Relaxed point defects in TaGe2 (Pnma)

Each is one defect in a periodic cell, named by the atoms that it adds and removes. Nearby atoms may have rearranged, and its site needn't be the most stable one. Unless it was free, the lattice is the bulk crystal's, which may come from another functional.

Ga in place of one Ta atom (GaGe32Ta15), relaxed in LDA:
48
Lattice="-6.4117 -6.876 0 6.4117 -6.876 0 6.4117 0 8.8302" pbc="T T T"
Ge -2.379 -9.451 0.383
Ge 4.032 -9.458 0.383
Ge -2.283 -6.016 0.38
Ge 4.045 -6.016 0.383
Ge -0.552 -11.123 1.103
Ge 5.86 -7.786 1.103
Ge -0.452 -7.746 1.174
Ge -0.452 -4.287 1.174
Ta 1.565 -9.459 1.517
Ta 1.582 -6.016 1.514
Ta 1.565 -2.574 1.517
Ga 1.65 -12.892 1.624
Ta -1.614 -9.455 2.885
Ta 4.798 -9.454 2.885
Ta -1.594 -6.016 2.921
Ta 4.759 -6.016 2.899
Ge 2.726 -7.741 3.24
Ge 2.726 -4.292 3.24
Ge 2.779 -11.122 3.387
Ge 2.779 -0.911 3.387
Ge 0.828 -9.453 4.035
Ge 0.86 -6.016 4.025
Ge 0.828 -2.58 4.035
Ge 7.188 -6.016 4.096
Ge 5.593 -11.176 4.794
Ge 5.541 -7.755 4.802
Ge -0.819 -7.733 4.794
Ge 5.541 -4.278 4.802
Ge 3.706 -12.892 5.58
Ge 3.679 -9.482 5.577
Ge 3.696 -6.016 5.57
Ge 3.679 -2.551 5.577
Ta 1.648 -7.753 5.938
Ta 8.037 -7.712 5.918
Ta 1.648 -4.28 5.938
Ta 8.037 -4.321 5.918
Ta 4.861 -11.178 7.324
Ta 4.807 -7.727 7.319
Ta 4.807 -4.306 7.319
Ta 4.861 -0.855 7.324
Ge 0.408 -6.016 7.394
Ge 6.88 -9.417 7.626
Ge 6.88 -2.616 7.626
Ge 6.893 -6.016 7.695
Ge 2.353 -7.758 8.449
Ge 2.353 -4.275 8.449
Ge 8.775 -7.745 8.451
Ge 8.775 -4.288 8.451

Ga in place of one Ge atom (GaGe31Ta16), relaxed in LDA:
48
Lattice="-6.4117 -6.876 0 6.4117 -6.876 0 6.4117 0 8.8302" pbc="T T T"
Ge -2.366 -9.456 0.382
Ge 4.045 -9.453 0.382
Ge -2.368 -6.016 0.378
Ge 4.044 -6.016 0.38
Ge -0.494 -11.179 1.207
Ge -0.495 -7.733 1.181
Ge 5.917 -7.73 1.207
Ge -0.495 -4.3 1.181
Ta 1.565 -12.892 1.477
Ta 1.56 -9.452 1.508
Ta 1.566 -6.016 1.511
Ta 1.56 -2.581 1.508
Ta 4.756 -9.465 2.908
Ta -1.655 -9.444 2.908
Ta -1.652 -6.016 2.904
Ta 4.745 -6.016 2.901
Ge 2.686 -11.185 3.232
Ge 2.705 -7.739 3.238
Ge 2.705 -4.294 3.238
Ge 2.686 -0.848 3.232
Ge 0.827 -9.455 4.033
Ge 0.831 -6.016 4.028
Ga 7.279 -6.016 4.022
Ge 0.827 -2.578 4.033
Ge 5.572 -11.179 4.799
Ge -0.84 -7.73 4.799
Ge 5.594 -7.712 4.793
Ge 5.594 -4.321 4.793
Ge 3.679 -12.892 5.596
Ge 3.721 -9.44 5.585
Ge 3.699 -6.016 5.617
Ge 3.721 -2.593 5.585
Ta 8.062 -7.762 5.943
Ta 1.643 -7.734 5.92
Ta 1.643 -4.299 5.92
Ta 8.062 -4.271 5.943
Ta 4.846 -11.175 7.319
Ta 4.861 -7.734 7.322
Ta 4.861 -4.299 7.322
Ta 4.846 -0.858 7.319
Ge 6.915 -6.016 7.63
Ge 6.905 -9.463 7.654
Ge 0.492 -6.016 7.65
Ge 6.905 -2.57 7.654
Ge 2.376 -7.741 8.439
Ge 2.376 -4.292 8.439
Ge 8.785 -7.736 8.452
Ge 8.785 -4.297 8.452
